Relaxed structures: P21 Te2O5(100) on R-3c Al2O3(0001)

1 cell of Te2O5(100) on 2 of Al2O3(0001), with [010] along [1-210]; the film is strained by +4.1% and +1.5% in the plane and −1.5% along its normal. The learned potential PET-MAD placed the film on the substrate, for up to three pairs of terminations. DFT then relaxed up to 6 Å on each side of the interface, with the rest of the substrate held and the rest of the film rigid, and the same atoms of each slab alone.

The interface (32 Al, 88 O and 16 Te atoms), relaxed in r2SCAN+rVV10:
136
Lattice="4.7491 0 0 0 8.2256 0 0 0 51.2" pbc="T T F"
Al 0.001 2.742 6.724
Al 2.375 6.855 6.724
O 3.249 0.062 6.916
O 0.804 1.268 6.917
O 3.071 2.781 6.916
O 0.875 4.175 6.916
O 3.178 5.381 6.917
O 0.697 6.894 6.916
Al 2.375 1.37 7.799
Al 0 5.483 7.799
Al 0 0 8.062
Al 2.375 4.112 8.062
O 1.637 0.089 9.063
O 3.853 1.371 9.064
O 1.634 2.649 9.063
O 4.012 4.202 9.063
O 1.478 5.484 9.064
O 4.009 6.762 9.063
Al 0 2.741 9.938
Al 2.375 6.854 9.938
Al 2.374 1.371 10.395
Al 0 5.484 10.395
O 0.727 1.482 11.24
O 3.295 2.742 11.24
O 0.727 4.001 11.24
O 3.102 5.595 11.24
O 0.92 6.855 11.24
O 3.102 8.114 11.24
Al 0 0 12.078
Al 2.375 4.113 12.078
Al 0 2.742 12.561
Al 2.375 6.855 12.561
O 1.454 0 13.399
O 4.022 1.26 13.399
O 1.647 2.853 13.399
O 3.829 4.113 13.399
O 1.647 5.372 13.399
O 4.022 6.966 13.399
Al 2.375 1.371 14.237
Al 0 5.484 14.237
Al 0 0 14.72
Al 2.375 4.113 14.72
O 3.102 0.111 15.558
O 0.92 1.371 15.558
O 3.102 2.631 15.558
O 0.727 4.224 15.558
O 3.295 5.484 15.558
O 0.727 6.743 15.558
Al 0 2.742 16.396
Al 2.375 6.855 16.396
Al 2.375 1.371 16.878
Al 0 5.484 16.878
O 4.022 1.482 17.716
O 1.454 2.742 17.716
O 4.022 4.001 17.716
O 1.647 5.595 17.716
O 3.829 6.855 17.716
O 1.647 8.114 17.716
Al 4.745 8.223 18.517
Al 2.365 4.11 18.576
Al 4.738 2.77 19.029
Al 2.373 6.811 19.055
O 3.261 0.017 19.928
O 0.628 1.241 19.858
O 3.118 2.794 19.873
O 0.923 4.128 19.857
O 3.143 5.347 19.921
O 0.715 6.903 19.862
Al 2.222 1.382 20.701
Al 0.043 5.388 20.949
Al 0.002 8.09 21.092
Al 2.453 4.081 21.203
O 1.634 2.651 21.828
O 1.571 0.107 21.886
O 4.045 6.773 22.044
O 4.045 4.053 22.1
O 1.561 5.413 22.089
Al 2.371 6.892 22.48
O 3.799 1.269 22.772
Al 0.211 2.709 22.808
O 1.183 2.079 24.192
O 2.233 7.481 24.197
Te 2.74 1.099 24.422
O 3.62 2.818 24.877
O 2.239 4.963 25.296
Te 0.666 5.959 25.27
O 4.292 0.221 25.388
O 2.099 1.202 26.292
Te 3.133 3.554 26.575
O 4.601 4.765 26.618
O 1.185 7.018 26.751
Te 0.43 0.552 27.087
O 4.516 2.28 27.404
O 3.845 7.766 28.084
O 1.443 0.753 28.687
O 1.994 6.231 29.234
Te 2.74 7.926 29.639
O 3.657 1.352 30.113
O 2.485 3.74 30.311
Te 0.925 4.778 30.257
O 3.951 6.937 30.823
O 1.598 0.206 31.125
O 0.076 3.394 31.598
Te 3.269 2.356 31.676
O 1.312 5.804 31.809
Te 0.373 7.446 32.291
O 4.36 0.903 32.704
O 4.016 6.235 33.346
O 1.669 7.689 33.669
O 1.994 4.768 34.34
Te 2.74 6.462 34.744
O 3.657 8.114 35.218
O 2.485 2.276 35.417
Te 0.925 3.315 35.362
O 3.951 5.473 35.928
O 1.598 6.968 36.23
O 0.076 1.93 36.703
Te 3.269 0.893 36.781
O 1.312 4.341 36.914
Te 0.373 5.983 37.397
O 4.36 7.665 37.809
O 4.054 4.849 38.554
O 1.662 6.277 38.802
O 1.898 3.554 39.486
Te 2.751 5.15 39.929
O 3.69 6.783 40.344
O 2.679 1.083 40.516
Te 1.005 1.938 40.463
O 3.864 4.119 41.213
O 1.624 5.663 41.481
O 0.33 0.443 41.763
Te 3.391 7.847 41.938
O 1.235 2.936 42.08
Te 0.38 4.684 42.574
O 4.198 6.323 42.952
O 0.665 4.285 44.308

The strained slab of P21 Te2O5(100) alone (40 O and 16 Te atoms), relaxed in r2SCAN+rVV10:
56
Lattice="4.7491 0 0 0 8.2256 0 0 0 35.84" pbc="T T F"
O 2.544 1.052 7.166
O 1.268 7.306 8.506
Te 2.204 0.7 8.868
O 3.018 2.45 9.339
Te 0.483 5.749 9.487
O 2.175 4.976 9.713
O 3.45 7.951 9.945
O 0.967 1.237 10.257
O 4.524 4.251 10.865
Te 2.839 3.439 10.956
O 0.71 6.796 11.087
Te 4.564 0.216 11.495
O 3.715 1.81 11.916
O 3.442 7.341 12.611
O 1.08 0.507 12.899
O 1.442 5.932 13.627
Te 2.188 7.626 14.031
O 3.105 1.052 14.505
Te 0.373 4.479 14.649
O 1.933 3.44 14.704
O 3.399 6.637 15.215
O 1.046 8.132 15.517
O 4.273 3.094 15.99
Te 2.717 2.057 16.068
O 0.76 5.505 16.201
Te 4.57 7.146 16.683
O 3.808 0.603 17.096
O 3.464 5.936 17.739
O 1.117 7.389 18.061
O 1.442 4.468 18.732
Te 2.188 6.163 19.136
O 3.105 7.815 19.61
O 1.933 1.977 19.809
Te 0.373 3.016 19.755
O 3.399 5.174 20.32
O 1.046 6.669 20.622
O 4.273 1.631 21.095
Te 2.717 0.594 21.173
O 0.76 4.042 21.306
Te 4.57 5.683 21.789
O 3.808 7.366 22.201
O 3.502 4.55 22.947
O 1.111 5.978 23.194
O 1.347 3.255 23.878
Te 2.199 4.851 24.321
O 3.138 6.484 24.736
O 2.127 0.783 24.908
Te 0.453 1.639 24.855
O 3.312 3.82 25.605
O 1.072 5.364 25.874
O 4.527 0.143 26.155
Te 2.839 7.547 26.33
O 0.683 2.636 26.472
Te 4.577 4.385 26.966
O 3.646 6.024 27.344
O 0.113 3.986 28.7

The interface (32 Al, 88 O and 16 Te atoms), relaxed in r2SCAN+rVV10:
136
Lattice="4.7491 0 0 0 8.2256 0 0 0 51.84" pbc="T T F"
Al 0.001 2.742 6.764
Al 2.375 6.855 6.764
O 3.249 0.062 6.957
O 0.804 1.268 6.957
O 3.071 2.781 6.956
O 0.875 4.175 6.957
O 3.178 5.381 6.957
O 0.697 6.894 6.956
Al 2.375 1.37 7.839
Al 0 5.483 7.839
Al 0 0 8.103
Al 2.375 4.112 8.103
O 1.637 0.089 9.103
O 3.853 1.371 9.104
O 1.634 2.649 9.103
O 4.012 4.202 9.103
O 1.478 5.484 9.104
O 4.009 6.762 9.103
Al 0 2.741 9.978
Al 2.375 6.854 9.978
Al 2.374 1.371 10.435
Al 0 5.484 10.435
O 0.727 1.482 11.28
O 3.295 2.742 11.28
O 0.727 4.001 11.28
O 3.102 5.595 11.28
O 0.92 6.855 11.28
O 3.102 8.114 11.28
Al 0 0 12.118
Al 2.375 4.113 12.118
Al 0 2.742 12.601
Al 2.375 6.855 12.601
O 1.454 0 13.439
O 4.022 1.26 13.439
O 1.647 2.853 13.439
O 3.829 4.113 13.439
O 1.647 5.372 13.439
O 4.022 6.966 13.439
Al 2.375 1.371 14.277
Al 0 5.484 14.277
Al 0 0 14.76
Al 2.375 4.113 14.76
O 3.102 0.111 15.598
O 0.92 1.371 15.598
O 3.102 2.631 15.598
O 0.727 4.224 15.598
O 3.295 5.484 15.598
O 0.727 6.743 15.598
Al 0 2.742 16.436
Al 2.375 6.855 16.436
Al 2.375 1.371 16.919
Al 0 5.484 16.919
O 4.022 1.482 17.757
O 1.454 2.742 17.757
O 4.022 4.001 17.757
O 1.647 5.595 17.757
O 3.829 6.855 17.757
O 1.647 8.114 17.757
Al 2.378 4.111 18.615
Al 4.744 8.224 18.585
Al 4.748 2.754 19.084
Al 2.378 6.841 19.091
O 0.754 1.265 19.897
O 3.096 2.846 19.906
O 0.912 4.132 19.948
O 3.128 5.375 19.942
O 0.73 6.936 19.924
O 3.283 8.221 19.887
Al 2.369 1.371 20.894
Al 0.027 5.477 20.994
Al 2.403 4.129 21.245
Al 0.015 8.19 21.176
O 3.89 1.337 21.91
O 1.599 0.072 22.053
O 1.659 2.701 22.059
O 3.998 4.167 22.102
O 1.574 5.501 22.122
O 4.027 6.812 22.063
Al 4.747 2.677 22.613
Al 2.426 6.921 22.771
O 4.698 2.084 24.254
O 2.639 7.253 24.521
Te 1.518 1.823 25.29
O 0.883 3.483 26.007
Te 3.637 6.482 26.005
O 2.049 5.616 26.424
O 0.55 0.676 26.467
O 2.932 2.249 26.901
O 3.13 7.804 27.288
Te 1.28 4.237 27.724
O 4.468 5.264 27.733
Te 4.073 1.14 27.939
O 0.235 2.677 28.516
O 0.4 8.158 29.029
O 2.804 1.281 29.372
O 2.412 6.707 30.046
Te 1.666 0.176 30.45
O 0.749 1.828 30.924
O 1.921 4.216 31.123
Te 3.481 5.255 31.069
O 0.455 7.413 31.634
O 2.808 0.682 31.937
O 4.33 3.87 32.409
Te 1.137 2.833 32.487
O 3.094 6.28 32.62
Te 4.033 7.922 33.103
O 0.046 1.379 33.515
O 0.391 6.712 34.158
O 2.737 8.165 34.481
O 2.412 5.244 35.151
Te 1.666 6.939 35.555
O 0.749 0.365 36.029
O 1.921 2.752 36.228
Te 3.481 3.791 36.174
O 0.455 5.95 36.74
O 2.808 7.445 37.042
O 4.33 2.407 37.514
Te 1.137 1.369 37.593
O 3.094 4.817 37.726
Te 4.033 6.459 38.208
O 0.046 8.141 38.62
O 0.348 5.319 39.371
O 2.743 6.753 39.609
O 2.51 4.023 40.321
Te 1.655 5.626 40.746
O 0.732 7.264 41.174
Te 3.423 2.414 41.297
O 1.752 1.546 41.356
O 0.527 4.595 42.021
O 2.795 6.145 42.285
O 4.106 0.914 42.588
Te 1.039 0.092 42.768
O 3.187 3.405 42.919
Te 4.016 5.162 43.39
O 0.232 6.776 43.781
O 3.618 4.823 45.094

The strained slab of P21 Te2O5(100) alone (40 O and 16 Te atoms), relaxed in r2SCAN+rVV10:
56
Lattice="4.7491 0 0 0 8.2256 0 0 0 34.56" pbc="T T F"
O 1.387 1.796 6.537
O 2.648 8.041 7.879
Te 1.715 1.437 8.24
O 0.898 3.185 8.711
Te 3.432 6.484 8.859
O 1.74 5.711 9.085
O 0.467 0.462 9.315
O 2.95 1.974 9.63
O 4.14 4.985 10.237
Te 1.076 4.174 10.329
O 3.207 7.531 10.459
Te 4.102 0.95 10.866
O 0.203 2.544 11.289
O 0.475 8.075 11.981
O 2.836 1.241 12.271
O 2.474 6.665 12.998
Te 1.728 0.134 13.402
O 0.812 1.786 13.876
Te 3.543 5.213 14.02
O 1.984 4.174 14.075
O 0.517 7.371 14.586
O 2.87 0.641 14.888
Te 1.199 2.791 15.439
O 4.392 3.828 15.361
O 3.157 6.239 15.572
Te 4.095 7.88 16.055
O 0.108 1.337 16.467
O 0.453 6.67 17.11
O 2.799 8.123 17.432
O 2.474 5.202 18.103
Te 1.728 6.897 18.507
O 0.812 0.323 18.981
Te 3.543 3.75 19.126
O 1.984 2.711 19.18
O 0.517 5.908 19.691
O 2.87 7.403 19.994
Te 1.199 1.328 20.544
O 4.392 2.365 20.466
O 3.157 4.776 20.677
Te 4.095 6.417 21.16
O 0.108 8.1 21.572
O 0.41 5.277 22.322
O 2.805 6.711 22.561
O 2.572 3.982 23.273
Te 1.717 5.584 23.698
O 0.794 7.222 24.126
Te 3.486 2.372 24.248
O 1.814 1.504 24.308
O 0.59 4.553 24.973
O 2.858 6.104 25.237
O 4.168 0.872 25.539
Te 1.101 0.05 25.72
O 3.25 3.363 25.87
Te 4.078 5.12 26.342
O 0.294 6.734 26.733
O 3.681 4.781 28.046
